Relaxed point defects in MoWB2 (I41md)

Each is one defect in a periodic cell, named by the atoms that it adds and removes. Nearby atoms may have rearranged, and its site needn't be the most stable one. Unless it was free, the lattice is the bulk crystal's, which may come from another functional.

One interstitial H atom (B36HMo18W18), relaxed in LDA with the lattice free:
73
Lattice="-9.2798 0 0 0 -9.2797 0 4.6399 4.6398 8.4216" pbc="T T T"
B -7.725 -7.73 0.499
B -4.637 -7.737 0.504
B -1.549 -7.73 0.499
B -7.725 -4.651 0.499
B -1.549 -4.651 0.499
B -4.637 -4.643 0.504
B -7.71 -1.55 0.463
B -4.637 -1.55 0.506
B -1.565 -1.55 0.463
Mo -6.181 -6.19 1.203
Mo -3.094 -6.19 1.203
Mo 0.002 -6.19 1.203
Mo -6.184 -3.099 1.2
Mo -3.091 -3.099 1.2
Mo 0.002 -3.136 1.174
Mo -6.184 -0.002 1.2
Mo -3.091 -0.002 1.2
Mo 0.002 0.036 1.174
H 0.002 -1.55 2.082
W -4.637 -4.646 2.991
W -1.547 -4.643 2.995
W 1.551 -4.643 2.995
W -4.637 -1.55 2.993
W -1.583 -1.55 3.022
W 1.588 -1.55 3.022
W -4.637 1.545 2.991
W -1.547 1.542 2.995
W 1.551 1.542 2.995
B -6.184 -6.19 3.682
B -3.09 -6.19 3.682
B 0.002 -6.19 3.682
B -6.177 -3.102 3.687
B -3.098 -3.102 3.687
B 0.002 -3.118 3.723
B -6.177 0.001 3.687
B -3.098 0.001 3.687
B 0.002 0.017 3.723
B -4.637 -6.19 4.711
B -1.544 -6.19 4.713
B 1.549 -6.19 4.713
B -4.637 -3.099 4.717
B -1.548 -3.103 4.727
B 1.553 -3.103 4.727
B -4.637 -0.002 4.717
B -1.548 0.002 4.727
B 1.553 0.002 4.727
Mo -6.182 -4.646 5.413
Mo -3.093 -4.646 5.413
Mo 0.002 -4.649 5.419
Mo -6.181 -1.55 5.42
Mo -3.094 -1.55 5.42
Mo 0.002 -1.55 5.42
Mo -6.182 1.545 5.413
Mo -3.093 1.545 5.413
Mo 0.002 1.548 5.419
W -4.637 -3.094 7.197
W -1.543 -3.096 7.202
W 1.548 -3.096 7.202
W -4.637 -0.007 7.197
W -1.543 -0.005 7.202
W 1.548 -0.005 7.202
W -4.637 3.089 7.195
W -1.539 3.089 7.196
W 1.544 3.089 7.196
B -3.086 -4.641 7.883
B 0.002 -4.644 7.895
B 3.09 -4.641 7.883
B -3.089 -1.55 7.891
B 0.002 -1.55 7.897
B 3.094 -1.55 7.891
B -3.086 1.54 7.883
B 0.002 1.543 7.895
B 3.09 1.54 7.883
